Relaxed structures: In0.625Al0.375As0.875Sb0.125/In0.0625Ga0.9375As0.75Sb0.25 on InP(001)

Each layer is strained to the substrate's lattice, and an alloy is one quasirandom cell.

A superlattice of the two layers (Al9As41Ga22In17Sb7), relaxed in r2SCAN:
96
Lattice="8.3226 0 0 0 8.3226 0 0 0 35.3755" pbc="T T T"
In 0.029 4.173 0.815
In 4.135 4.188 0.841
In 0.003 8.305 0.819
In 4.162 8.286 0.79
As 6.238 4.254 2.388
As 6.224 8.22 2.367
As 2.103 8.315 2.408
As 2.088 4.156 2.477
Al 2.115 2.043 3.801
In 6.199 2.06 3.841
Al 2.107 6.265 3.796
Al 6.209 6.255 3.812
As 0.003 6.29 5.081
As 0.117 2.021 5.194
As 4.149 6.28 5.252
As 4.032 2.031 5.369
In 0.057 4.19 6.615
Al 4.113 4.184 6.603
In 0.032 8.279 6.802
Al 4.126 8.284 6.796
Sb 6.159 4.146 8.217
As 6.141 8.319 8.222
As 2.181 8.217 8.336
Sb 2.177 4.27 8.354
In 2.105 1.991 9.915
In 6.213 1.985 9.928
In 6.215 6.321 9.911
Al 2.107 6.359 9.929
As 0.107 6.291 11.357
As 4.05 6.298 11.408
As 0.003 2.049 11.479
As 4.154 2.043 11.533
In 0.043 4.207 12.983
In 4.122 4.209 12.988
In 0.05 8.29 13.059
In 4.11 8.289 13.097
As 6.234 4.289 14.522
As 6.25 8.203 14.578
As 2.069 0.002 14.748
As 2.095 4.169 14.652
In 6.221 2.093 15.975
Al 6.229 6.235 16.018
Al 2.094 2.116 16.052
Al 2.089 6.215 16.054
As 0.072 2.171 17.436
As 8.306 6.158 17.36
As 4.172 6.253 17.443
As 4.085 2.075 17.52
Ga 4.223 4.183 18.839
Ga 8.249 4.182 18.828
In 0.021 8.303 18.891
Ga 4.144 8.308 18.906
Sb 2.071 4.187 20.344
As 6.242 4.168 20.264
As 6.157 8.319 20.331
As 2.167 8.305 20.417
Ga 6.234 2.087 21.664
Ga 6.225 6.239 21.685
Ga 2.089 2.011 21.812
Ga 2.094 6.318 21.863
As 4.216 2.077 23.1
As 8.267 2.064 23.122
As 8.26 6.262 23.137
As 4.22 6.249 23.156
Ga 4.269 0.028 24.5
Ga 8.205 0.004 24.532
Ga 4.258 4.136 24.472
Ga 8.219 4.161 24.508
Sb 2.095 0.019 25.992
As 6.217 0.021 25.983
Sb 2.11 4.146 25.963
As 6.206 4.146 25.96
Ga 6.144 6.247 27.319
Ga 6.216 2.081 27.394
Ga 2.211 6.229 27.514
Ga 2.098 2.099 27.582
As 8.263 2.144 28.822
Sb 8.279 6.173 28.83
As 4.216 2.066 28.907
As 4.236 6.256 28.913
Ga 8.193 4.059 30.333
Ga 4.278 4.151 30.27
Ga 4.208 0.01 30.357
In 8.303 0.09 30.433
Sb 2.088 4.131 31.731
As 2.199 0.025 31.836
As 6.222 4.132 31.803
As 6.141 0.015 31.897
Ga 6.23 6.22 33.203
Ga 2.093 6.304 33.209
Ga 2.125 2.017 33.285
Ga 6.204 2.091 33.252
As 8.32 2.068 34.598
As 0.009 6.249 34.56
As 4.152 6.22 34.57
As 4.171 2.092 34.661
